Relaxed structures: Fm-3m Pt(100) on P4/nmm BaHfN2(001)

9 cells of Pt(100) on 4 of BaHfN2(001), with [01-1] along [100]; the film is strained by −1.2% and −1.2% in the plane and +2.0% along its normal. The learned potential PET-MAD placed the film on the substrate, for up to three pairs of terminations. DFT then relaxed up to 6 Å on each side of the interface, with the rest of the substrate held and the rest of the film rigid, and the same atoms of each slab alone.

The interface (Ba24Hf24N48Pt54), relaxed in r2SCAN+rVV10:
150
Lattice="8.2456 0 0 0 8.2456 0 0 0 50.4" pbc="T T F"
Ba 0.004 2.057 7.659
Ba 4.127 2.057 7.659
Ba 0.004 6.18 7.659
Ba 4.127 6.18 7.659
N 2.055 4.116 8.007
N 6.177 4.116 8.007
N 2.055 8.239 8.007
N 6.177 8.239 8.007
Hf 2.061 4.12 9.971
Hf 6.183 4.12 9.971
Hf 2.061 8.243 9.971
Hf 6.183 8.243 9.971
N 2.062 2.059 10.693
N 6.185 2.059 10.693
N 0 4.122 10.691
N 4.123 4.122 10.691
N 2.062 6.182 10.693
N 6.185 6.182 10.693
N 0 8.244 10.691
N 4.123 8.244 10.691
Hf 0.001 2.061 11.403
Hf 4.124 2.061 11.403
Hf 0.001 6.183 11.403
Hf 4.124 6.183 11.403
N 0 2.061 13.382
N 4.123 2.061 13.382
N 0 6.184 13.382
N 4.123 6.184 13.382
Ba 2.061 0 13.599
Ba 6.184 0 13.599
Ba 2.061 4.123 13.599
Ba 6.184 4.123 13.599
Ba 0 2.061 16.131
Ba 4.123 2.061 16.131
Ba 0 6.184 16.131
Ba 4.123 6.184 16.131
N 2.061 0 16.348
N 6.184 0 16.348
N 2.061 4.123 16.348
N 6.184 4.123 16.348
Hf 2.061 0 18.328
Hf 6.184 0 18.328
Hf 2.061 4.123 18.328
Hf 6.184 4.123 18.328
N 0 0 19.043
N 4.123 0 19.043
N 2.061 2.061 19.043
N 6.184 2.061 19.043
N 0 4.123 19.043
N 4.123 4.123 19.043
N 2.061 6.184 19.043
N 6.184 6.184 19.043
Hf 0 2.061 19.758
Hf 4.123 2.061 19.758
Hf 0 6.184 19.758
Hf 4.123 6.184 19.758
N 0 2.061 21.737
N 4.123 2.061 21.737
N 0 6.184 21.737
N 4.123 6.184 21.737
Ba 2.061 0 21.955
Ba 6.184 0 21.955
Ba 2.061 4.123 21.955
Ba 6.184 4.123 21.955
Ba 0 2.061 24.487
Ba 4.123 2.061 24.487
Ba 0 6.184 24.487
Ba 4.123 6.184 24.487
N 2.061 0 24.704
N 6.184 0 24.704
N 2.061 4.123 24.704
N 6.184 4.123 24.704
Hf 2.062 0.001 26.67
Hf 6.184 0 26.679
Hf 2.062 4.124 26.679
Hf 6.184 4.125 26.687
N 0.002 0.001 27.387
N 4.122 0.001 27.387
N 2.062 2.061 27.388
N 6.184 2.061 27.391
N 0.002 4.125 27.395
N 4.122 4.125 27.396
N 2.062 6.187 27.387
N 6.184 6.187 27.399
Hf 4.126 2.064 28.127
Hf 8.243 2.064 28.126
Hf 0.001 6.184 28.13
Hf 4.123 6.185 28.131
Ba 2.061 0.005 30.104
N 0.036 2.025 30.091
N 4.087 2.023 30.092
N 0.046 6.229 30.095
N 4.077 6.231 30.096
Ba 2.064 4.125 30.268
Ba 6.185 8.238 30.268
Ba 6.184 4.127 30.442
Pt 0.343 1.703 32.085
Pt 3.784 1.695 32.088
Pt 0.379 6.534 32.097
Pt 3.749 6.542 32.099
Pt 3.421 4.108 33.05
Pt 6.189 6.865 33.047
Pt 6.189 1.319 33.056
Pt 0.721 4.108 33.052
Pt 6.192 4.1 33.285
Pt 2.054 0.042 33.379
Pt 2.069 5.871 34.59
Pt 4.454 8.225 34.623
Pt 7.911 8.225 34.64
Pt 2.069 2.412 34.669
Pt 4.714 2.625 34.921
Pt 7.668 2.625 34.921
Pt 4.714 5.579 34.92
Pt 7.669 5.579 34.919
Pt 0.732 1.313 36.793
Pt 3.405 1.312 36.792
Pt 6.19 1.303 36.766
Pt 0.746 4.107 36.764
Pt 3.39 4.107 36.764
Pt 6.191 4.104 36.799
Pt 0.736 6.888 36.786
Pt 3.401 6.889 36.784
Pt 6.19 6.905 36.761
Pt 2.068 2.728 38.779
Pt 4.817 2.728 38.779
Pt 7.566 2.728 38.779
Pt 2.068 5.477 38.779
Pt 4.817 5.477 38.779
Pt 7.566 5.477 38.779
Pt 2.068 8.225 38.779
Pt 4.817 8.225 38.779
Pt 7.566 8.225 38.779
Pt 0.694 1.354 40.778
Pt 3.443 1.354 40.778
Pt 6.191 1.354 40.778
Pt 0.694 4.102 40.778
Pt 3.443 4.102 40.778
Pt 6.191 4.102 40.778
Pt 0.694 6.851 40.778
Pt 3.443 6.851 40.778
Pt 6.191 6.851 40.778
Pt 2.069 2.73 42.726
Pt 4.817 2.73 42.726
Pt 7.566 2.73 42.726
Pt 2.069 5.479 42.726
Pt 4.817 5.479 42.726
Pt 7.566 5.479 42.726
Pt 2.069 8.227 42.726
Pt 4.817 8.227 42.726
Pt 7.566 8.227 42.726

The strained slab of Fm-3m Pt(100) alone (Pt54), relaxed in r2SCAN+rVV10:
54
Lattice="8.2456 0 0 0 8.2456 0 0 0 23.04" pbc="T T F"
Pt 0.694 1.356 6.569
Pt 3.443 1.356 6.569
Pt 6.191 1.355 6.569
Pt 0.695 4.104 6.569
Pt 3.444 4.104 6.569
Pt 6.192 4.104 6.569
Pt 0.695 6.853 6.569
Pt 3.443 6.853 6.569
Pt 6.192 6.853 6.569
Pt 2.069 2.73 8.535
Pt 4.818 2.73 8.535
Pt 7.566 2.73 8.535
Pt 2.07 5.479 8.535
Pt 4.818 5.478 8.535
Pt 7.567 5.478 8.535
Pt 2.069 8.227 8.535
Pt 4.818 8.227 8.535
Pt 7.566 8.227 8.535
Pt 0.695 1.355 10.524
Pt 3.443 1.355 10.524
Pt 6.192 1.355 10.524
Pt 0.695 4.104 10.524
Pt 3.443 4.104 10.524
Pt 6.192 4.103 10.524
Pt 0.695 6.852 10.524
Pt 3.443 6.852 10.524
Pt 6.192 6.852 10.524
Pt 2.069 2.728 12.516
Pt 4.817 2.728 12.516
Pt 7.566 2.728 12.516
Pt 2.069 5.477 12.516
Pt 4.817 5.477 12.516
Pt 7.566 5.477 12.516
Pt 2.069 8.225 12.516
Pt 4.817 8.225 12.516
Pt 7.566 8.225 12.516
Pt 0.695 1.353 14.514
Pt 3.443 1.353 14.514
Pt 6.192 1.353 14.514
Pt 0.695 4.102 14.514
Pt 3.443 4.102 14.514
Pt 6.192 4.102 14.514
Pt 0.695 6.85 14.514
Pt 3.443 6.85 14.514
Pt 6.192 6.85 14.514
Pt 2.069 2.73 16.463
Pt 4.818 2.73 16.463
Pt 7.566 2.73 16.463
Pt 2.069 5.479 16.463
Pt 4.818 5.479 16.463
Pt 7.566 5.479 16.463
Pt 2.069 8.227 16.463
Pt 4.818 8.227 16.463
Pt 7.566 8.227 16.463
